Relaxed structures: amorphous Ta20Te80 oxide

A learned potential made each cell by melting and quenching, and DFT then relaxed it at 0 K.

A cell of the glass, with its volume free (O67Ta6Te26), relaxed in r2SCAN+rVV10:
99
Lattice="11.5656 0 0 0 11.5656 0 0 0 11.5656" pbc="T T T"
O 8.661 10.728 0.121
O 3.981 5.311 0.186
O 1.3 7.681 0.174
O 1.481 2.007 0.278
O 1.22 10.7 0.32
Te 7.259 0.46 0.573
Ta 8.832 8.595 0.596
Ta 4.947 3.665 0.757
O 10.623 9.553 0.801
O 7.137 7.467 0.953
O 8.772 2.729 1.061
Te 1.327 9.055 1.419
O 6.343 4.915 1.52
O 3.229 9.201 1.476
O 10.764 0.631 1.661
O 6.482 10.711 1.726
O 5.584 2.043 1.833
Te 1.422 3.491 1.829
O 9.681 7.202 1.752
O 11.084 3.367 2.033
O 3.713 3.571 2.216
Te 6.161 6.615 2.321
Ta 9.808 2.024 2.61
O 8.476 9.153 2.567
O 4.008 0.025 2.683
O 8.395 0.537 2.663
O 1.735 1.917 2.845
Te 4.61 1.896 3.502
O 7.552 6.446 3.51
Te 3.747 9.927 3.496
Te 7.391 10.567 3.464
Ta 9.388 7.481 3.62
O 5.556 9.327 3.643
O 1.38 4.466 3.67
O 8.622 2.928 3.934
O 1.082 11.089 3.877
O 11.047 8.308 3.963
Te 2.012 6.175 4.141
O 6.155 0.858 4.197
O 10.872 1.678 4.234
O 5.811 3.278 4.354
Te 1.093 1.244 4.618
O 9.886 5.923 4.739
O 3.711 5.605 4.848
Ta 7.285 2.292 5.039
O 8.489 8.41 5.036
O 10.087 10.583 5.17
O 3.851 11.045 5.331
Te 0.143 9.688 5.394
O 8.069 0.631 5.79
O 1.197 6.231 5.777
O 3.384 8.379 5.804
Te 7.238 7.903 6.434
O 0.533 11.517 6.452
Te 10.364 5.923 6.565
Te 4.082 9.818 6.747
O 7.171 3.048 6.783
O 5.528 5.153 6.807
Te 3.685 5.765 6.846
O 3.067 3.983 6.96
O 9.673 4.23 6.974
O 11.052 8.751 7.096
O 7.542 9.661 7.074
Te 9.154 11.397 7.081
O 8.645 6.777 7.167
O 2.169 1.626 7.475
O 9.916 1.592 7.502
O 0.498 3.97 7.628
O 2.498 10.215 7.783
O 5.198 0.259 7.903
Te 5.994 3.752 8.103
Te 1.321 0.091 8.287
O 6.32 7.667 8.292
Ta 10.376 3.138 8.514
O 7.888 0.247 8.641
Te 1.983 3.25 8.554
Te 10.232 8.538 8.85
Te 6.304 10.793 8.946
O 7.287 4.675 9.009
O 4.15 5.397 9.058
O 0.069 7.208 9.184
O 0.301 2.239 9.322
O 10.405 4.818 9.696
O 11.031 9.994 9.657
O 2.745 0.524 9.767
O 9.001 2.645 9.904
Te 6.772 7.155 10.047
O 1.594 5.287 10.204
Te 3.33 6.461 10.393
O 7.607 8.816 10.532
O 5.05 7.596 10.647
O 5.984 0.049 10.738
Te 11.432 6.074 10.759
O 9.735 7.516 10.818
O 3.978 2.541 11.104
O 6.52 3.173 11.135
Te 8.285 3.868 11.151
Te 2.995 0.913 11.558
Te 10.864 11.276 11.56

A cell of the glass, with its volume free (O65Ta6Te25), relaxed in r2SCAN+rVV10:
96
Lattice="11.4004 0 0 0 11.4004 0 0 0 11.4004" pbc="T T T"
O 10.274 1.984 0.08
O 5.519 2.237 0.168
Ta 2.463 5.588 0.331
O 9.234 6.627 0.389
O 8.464 0.28 0.627
O 7.103 4.498 0.592
O 0.716 6.181 0.683
O 3.359 7.223 0.924
O 6.767 9.072 1.014
O 11.215 11.047 1.024
Ta 4.963 8.289 1.113
O 4.149 10.121 1.099
Te 10.734 7.455 1.472
O 0.811 2.109 1.612
O 5.848 6.661 1.763
Ta 10.258 1.156 1.929
O 9.401 8.945 1.966
Ta 7.965 10.128 2.119
O 6.22 11.399 2.144
O 4.2 1.464 2.175
Te 6.055 2.032 2.181
O 2.599 4.724 2.154
Te 6.848 5.225 2.303
O 0.918 8.636 2.295
O 9.626 2.838 2.621
O 2.183 11.002 2.736
O 5.513 4.007 2.805
Te 4.358 10.973 2.823
O 9.053 0.146 2.998
O 4.808 8.792 3.091
Te 1.574 1.923 3.274
O 0.019 0.878 3.644
O 3.777 6.527 3.835
O 7.355 9.554 3.791
Te 1.062 9.82 3.757
Te 2.284 5.333 3.942
O 0.599 3.541 4.03
O 5.715 1.616 4.237
Te 10.141 4.039 4.259
O 2.404 8.764 4.575
Ta 4.29 8.068 4.81
O 6.189 7.429 4.936
Te 8.032 7.984 4.935
O 3.166 4.106 4.975
O 2.291 0.151 5.467
O 9.649 2.821 5.541
Te 6.878 1.785 5.717
O 10.957 5.323 5.728
O 8.208 6.23 5.9
O 4.28 9.58 6.144
O 4.175 6.864 6.412
O 7.696 9.023 6.437
O 6.284 0.198 6.541
O 8.769 0.312 6.541
Te 10.596 0.827 6.547
O 10.218 7.802 6.668
O 5.785 2.858 6.837
Te 5.596 5.645 6.758
O 11.249 10.315 6.893
Te 2.707 10.454 6.885
Te 9.825 5.948 7.153
Te 3.73 2.856 7.436
O 1.828 8.091 7.709
Ta 7.497 10.503 7.666
O 3.696 0.47 7.923
O 4.285 4.675 7.882
Te 1.832 6.271 8.067
O 10.619 1.503 8.249
O 1.867 3.189 8.276
O 6.17 6.573 8.27
Te 10.777 8.991 8.253
O 0.003 6.203 8.477
O 9.156 10.009 8.523
O 6.09 9.491 8.566
Te 4.656 8.295 8.884
O 9.082 7.503 8.991
O 7.371 0.339 9.199
O 4.36 2.478 9.254
O 3.564 9.788 9.547
O 10.86 3.819 9.655
O 8.457 5.021 9.716
O 0.313 10.546 9.7
Te 4.201 0.246 9.881
Te 1 2.593 9.89
O 2.475 6.431 9.857
Te 9.01 0.706 10.209
O 8.276 2.541 10.171
Te 8.027 6.79 10.298
Te 5.608 3.748 10.449
O 2.596 0.694 10.621
O 5.255 7.95 10.608
O 1.855 3.891 10.926
Te 9.484 3.839 10.982
O 4.338 4.798 11.261
O 11.105 8.527 11.328
Te 0.99 10.043 11.344

A cell of the glass, with its volume free (O65Ta6Te25), relaxed in r2SCAN+rVV10:
96
Lattice="11.4151 0 0 0 11.4151 0 0 0 11.4151" pbc="T T T"
O 7.565 6.552 0.038
O 1.736 2.394 0.165
O 2.584 7.121 0.448
O 5.878 8.946 0.446
O 5.188 2.458 0.472
Te 10.806 11.142 0.475
O 0.348 8.638 0.66
Ta 8.643 5.037 0.754
O 3.116 4.512 0.996
Te 7.515 8.195 1.043
Te 1.304 4.032 1.102
Te 2.189 8.946 1.121
O 9.82 6.684 1.224
Te 4.896 0.796 1.366
O 5.077 6.293 1.416
O 11.319 1.298 1.694
O 9.868 3.928 1.848
O 1.336 10.731 1.765
O 7.152 4.623 1.918
O 3.321 1.511 2.157
O 0.965 5.661 2.429
Te 5.412 4.876 2.739
O 9.278 9.63 2.697
O 4.082 10.377 2.746
Te 1.516 1.06 2.761
O 5.978 1.958 2.752
O 1.388 3.088 2.757
O 2.012 8.264 2.926
Te 5.443 9.472 3.641
Te 10.057 3.914 3.746
O 6.734 10.819 3.674
O 9.022 5.515 3.769
O 3.518 5.979 3.894
O 6.27 6.252 3.858
Te 1.777 6.548 3.88
Te 9.094 10.976 3.898
O 8.799 2.692 4.261
O 10.994 11.201 4.376
Te 6.349 1.944 4.578
O 6.069 3.814 4.66
O 4.535 1.398 4.966
Te 1.074 9.964 5.043
Te 7.581 5.745 5.172
O 8.129 7.566 5.153
O 11.217 8.567 5.17
O 4.837 9.772 5.418
O 8.868 10.054 5.617
O 2.408 8.481 5.784
Ta 9.581 8.332 6.249
O 10.331 6.384 6.323
Te 4.132 8.011 6.392
Te 3.945 0.66 6.681
O 0.967 10.671 6.744
O 2.948 2.328 6.868
O 6.274 6.353 6.88
Te 0.958 2.588 7.152
O 10.563 3.676 7.192
O 1.538 4.503 7.174
Te 8.774 0.737 7.475
O 3.025 6.686 7.502
O 5.45 1.077 7.619
O 8.57 7.768 7.817
O 10.41 9.298 7.772
Te 10.49 5.423 7.925
O 4.39 9.073 7.943
O 10.543 0.817 8.048
Te 3.262 4.906 8
O 8.625 4.984 8.083
O 6.138 4.098 8.289
O 8.139 10.691 8.428
Te 6.91 5.807 8.559
O 2.233 0.185 8.667
Ta 0.555 10.404 8.726
O 8.24 1.965 8.875
O 1.098 2.596 9.002
O 6.873 8.65 9.304
O 1.384 8.971 9.292
Ta 8.903 9.062 9.295
O 3.807 2.618 9.504
O 2.704 5.265 9.762
Te 5.151 9.065 9.845
O 10.061 7.533 9.896
Te 5.646 2.874 9.996
O 4.717 7.237 10.026
O 10.336 10.261 9.957
Te 9.578 2.599 10.115
Ta 2.448 1.371 10.152
O 0.761 0.151 10.584
O 5.327 4.639 10.629
O 10.05 5.04 10.742
O 8.12 3.492 10.991
O 3.672 0.335 11.157
O 9.463 1.111 11.27
Ta 3.943 5.919 11.298
Te 11.13 6.811 11.262
O 8.534 9.219 11.271

A cell of the glass, with its volume free (O65Ta6Te25), relaxed in r2SCAN+rVV10:
96
Lattice="11.3187 0 0 0 11.3187 0 0 0 11.3187" pbc="T T T"
O 3.549 10.63 0.042
Te 1.685 10.444 0.447
O 10.673 1.67 0.736
O 10.681 7.489 0.676
Te 7.737 10.34 0.734
O 3.631 6.292 0.994
O 4.579 2.595 1.058
Te 0.926 6.586 1.226
Ta 0.86 3.173 1.286
O 0.001 4.917 1.26
O 6.53 5.073 1.267
O 2.052 1.483 1.459
O 8.896 4.24 1.49
Te 7.412 3.105 1.621
Te 8.02 6.211 1.587
O 2.399 4.086 1.754
O 6.626 0.085 1.862
Te 3.798 1.266 2.179
O 2.56 9.524 2.163
Te 4.029 5.188 2.405
O 6.99 7.629 2.388
O 8.608 1.766 2.642
Te 10.307 1.064 3.026
O 11.268 2.72 2.957
O 0.373 6.99 3.215
O 6.897 3.549 3.381
O 4.518 7.091 3.422
O 8.653 10.396 3.449
O 8.658 5.956 3.462
O 5.831 9.674 3.572
O 3.589 2.392 3.666
Te 10.391 8.23 3.751
O 0.314 9.736 3.832
Te 7.025 11.167 3.882
O 2.814 5.249 3.997
Te 2.277 9.524 4.007
O 2.596 0.063 4.222
Te 5.981 7.861 4.232
Te 8.364 4.43 4.615
O 9.802 1.271 4.882
O 6.825 5.19 5.318
O 1.038 2.032 5.438
Ta 2.973 1.666 5.512
O 10.464 7.812 5.545
O 4.635 8.811 5.626
O 4.945 1.25 5.744
O 2.349 7.228 5.779
O 0.754 4.978 5.949
Ta 2.699 5.29 5.851
O 7.271 10.529 5.929
O 9.325 5.398 6.135
O 3.18 3.448 6.222
O 4.557 5.865 6.373
Te 10.842 1.697 6.519
O 2.138 9.672 6.54
O 11.29 11.194 6.758
Te 10.88 6.098 6.915
Te 3.386 8.316 6.945
O 2.698 0.758 7.107
Te 8.728 10.03 7.108
Te 6.161 1.273 7.173
Te 6.094 5.248 7.338
O 6.898 7.029 7.339
O 8.798 0.373 7.919
O 2.369 5.798 8.02
Ta 1.456 10.862 8.138
O 5.483 11.118 8.08
O 5.27 2.591 8.249
O 10.695 4.549 8.255
O 0.702 1.597 8.373
O 7.713 9.234 8.498
O 0.433 9.174 8.552
O 3.168 10.132 8.837
Te 1.844 3.13 9.042
O 5.363 6.019 9.025
O 7.919 5.095 9.132
O 5.166 8.623 9.139
Te 6.764 7.597 9.202
O 9.882 6.989 9.32
O 3.172 1.931 9.818
Te 9.613 4.912 9.816
Te 2.989 6.252 9.767
Ta 4.771 10.461 9.799
O 9.18 2.822 9.899
O 1.21 11.246 10.03
O 3.237 4.399 10.125
Ta 10.967 8.356 10.11
Te 9.956 1.17 10.329
Te 4.916 2.669 10.279
O 5.477 0.885 10.438
O 1.138 6.245 10.405
O 0.817 3.144 10.609
O 9.885 9.711 10.615
O 6.357 9.787 10.94
O 1.465 8.711 11.032
O 8.262 0.651 11.164

A cell of the glass, with its volume free (O70Ta8Te25), relaxed in r2SCAN+rVV10:
103
Lattice="11.7399 0 0 0 11.7399 0 0 0 11.7399" pbc="T T T"
O 1.726 4.307 0.087
O 6.001 7.287 0.09
Te 7.898 9.165 0.076
O 10.086 4.087 0.345
Te 4.749 1.097 0.405
Te 11.653 10.412 0.421
O 9.156 6.623 0.645
O 11.143 8.599 0.624
Te 5.563 5.619 1.029
O 11.318 1.096 1.129
O 6.645 9.935 1.357
O 2.211 1.544 1.495
Te 2.62 3.416 1.505
Te 9.104 2.717 1.702
O 7.744 4.07 1.719
O 4.018 6.228 1.858
Ta 10.317 7.416 2.036
O 8.853 8.952 1.96
O 11.553 6.006 2.067
O 0.619 10.718 2.188
O 5.033 2.074 2.316
O 7.725 1.489 2.379
O 0.734 3.463 2.459
O 6.656 6.174 2.526
Te 0.506 0.885 2.698
Te 7.684 10.497 2.907
O 9.563 3.725 3.352
Ta 7.987 5.082 3.431
O 9.251 6.479 3.428
O 11.312 8.409 3.379
O 6.001 11.382 3.391
O 2.076 5.599 3.473
O 10.298 0.681 3.566
Ta 6.245 1.575 3.664
Te 0.301 4.867 3.684
Te 3.711 6.491 3.985
O 6.907 3.426 4.16
O 7.288 9.119 4.242
O 4.685 4.975 4.308
O 7.796 0.651 4.932
O 2.41 0.629 4.957
Te 3.133 2.336 4.95
O 1.057 3.501 5.057
O 0.958 10.114 5.067
Te 9.552 1.256 5.222
O 4.987 1.745 5.173
Te 11.199 8.974 5.181
O 7.485 5.53 5.338
O 0.469 7.467 5.765
O 3.123 6.51 5.875
Te 6.207 4.183 6.029
Te 6.541 9.515 5.992
O 10.087 11.414 6.125
O 6.019 7.739 6.317
Te 2.584 10.55 6.252
O 7.747 3.143 6.608
O 0.075 1.527 6.807
O 2.793 2.668 6.795
O 10.662 3.841 6.82
Ta 0.785 3.338 7.034
O 8.032 9.08 6.988
Ta 1.815 7.004 7.108
O 9.639 7.241 7.128
O 2.444 8.881 7.241
O 1.333 5.177 7.357
Ta 7.631 6.834 7.391
O 6.213 5.456 7.543
O 11.279 9.591 7.468
O 1.438 11.284 7.55
O 4.075 11.496 7.633
Ta 11.239 11.697 7.769
Ta 9.146 3.463 7.896
O 9.565 1.384 8.124
O 8.619 5.22 8.127
Te 10.39 8.273 8.515
O 0.262 7.332 8.62
O 5.152 2.209 8.659
Te 3.556 1.148 8.773
O 0.962 3.054 8.943
O 2.834 7 8.88
O 7.416 7.41 9.093
O 9.874 10.816 9.055
O 7.715 2.719 9.245
O 0.113 0.701 9.486
O 10.279 3.625 9.536
Te 8.63 0.368 9.697
Te 6.176 3.366 10.004
Te 5.422 7.891 10.067
Te 2.089 8.631 10.113
Te 2.391 5.454 10.27
O 4.162 0.307 10.402
Te 11.492 2.367 10.394
O 6.351 9.488 10.457
O 9.689 1.407 10.848
O 4.161 5.631 10.824
O 3.847 8.832 10.786
O 7.529 4.845 10.903
Te 9.348 5.369 10.946
O 1.711 7.05 11.19
O 6.343 1.921 11.347
O 8.637 10.861 11.472
O 1.658 9.884 11.633
O 3.857 2.723 11.69

A cell of the glass, with its volume free (O67Ta6Te26), relaxed in r2SCAN+rVV10:
99
Lattice="11.4921 0 0 0 11.4921 0 0 0 11.4921" pbc="T T T"
O 0.596 1.065 0.29
Te 2.138 4.757 0.315
O 4.307 8.366 0.307
O 6.952 7.234 0.393
O 3.367 0.933 0.477
O 7.281 0.417 0.574
Te 5.615 3.985 0.694
O 4.033 4.84 1.178
O 8.503 2.7 1.336
O 1.882 3.229 1.315
O 10.414 4.474 1.306
O 0.047 9.555 1.656
Ta 1.934 1.266 1.772
Te 9.55 9.131 1.758
O 6.68 5.026 1.852
O 9.319 11.037 2.037
Ta 8.072 0.991 2.204
O 8.949 6.696 2.199
Te 3.727 8.603 2.202
Ta 7.043 6.873 2.382
O 7.478 8.85 2.437
O 2.571 7.053 2.472
O 1.969 10.965 2.512
O 0.049 6.291 2.606
O 5.18 7.457 2.646
O 0.11 1.36 2.721
O 6.362 1.9 2.739
Te 9.999 5.171 2.994
O 5.009 10.007 3.262
O 2.726 1.954 3.426
Te 0.329 10.194 3.432
O 10.038 9.004 3.57
O 9.163 1.888 3.709
O 5.397 3.909 3.947
O 7.337 11.401 3.852
O 11.328 3.844 3.96
Te 1.26 6.715 4.038
O 1.273 8.658 4.226
Te 6.584 9.727 4.232
Te 10.936 2.037 4.34
O 7.057 6.51 4.336
Te 6.25 2.382 4.563
Te 4.393 5.507 4.76
O 10.9 6.62 5.016
O 4.631 1.516 5.135
O 3.001 4.241 5.091
Te 2.861 2.271 5.324
O 3.459 6.926 5.907
O 5.616 10.431 5.927
O 10.161 11.05 5.899
O 1.809 0.193 6
O 8.052 4.486 6.011
O 5.444 5.173 6.289
Ta 7.203 6.288 6.275
O 9.45 2.241 6.523
O 1.247 5.99 6.606
O 8.863 7.058 6.577
Te 8.703 0.275 6.684
O 6.116 7.832 6.7
Te 10.838 6.596 6.93
Te 2.593 10.254 6.873
O 3.719 2.792 7.329
O 10.432 4.774 7.322
O 6.712 2.506 7.467
Te 8.72 3.642 7.552
Te 5.885 9.49 7.582
O 7.725 9.856 7.641
Te 2.802 6.404 7.706
O 1.143 9.648 8.091
O 3.57 11.249 8.136
O 7.166 5.739 8.291
O 3.299 8.177 8.33
Te 5.201 3.205 8.401
O 9.329 0.332 8.485
O 1.249 6.853 8.952
Te 1.406 3.327 9.095
Te 9.58 9.03 9.131
O 11.181 2.283 9.169
O 2.017 1.564 9.574
O 4.935 1.734 9.584
O 8.969 7.332 9.684
O 6.218 8.034 9.678
Te 1.651 8.644 9.76
Ta 3.629 0.301 10.14
Te 0.009 0.587 10.079
Ta 7.343 6.285 10.101
Te 7.934 0.595 10.168
O 7.92 2.54 10.232
O 3.026 4.013 10.243
O 11.198 8.938 10.221
O 5.059 10.516 10.316
O 2.192 10.585 10.361
O 8.561 9.879 10.459
O 0.592 4.197 10.589
O 5.861 5.07 10.647
O 8.518 5.007 10.909
O 9.699 0.784 10.963
Te 6.041 9.09 11.271
Te 9.486 3.402 11.357
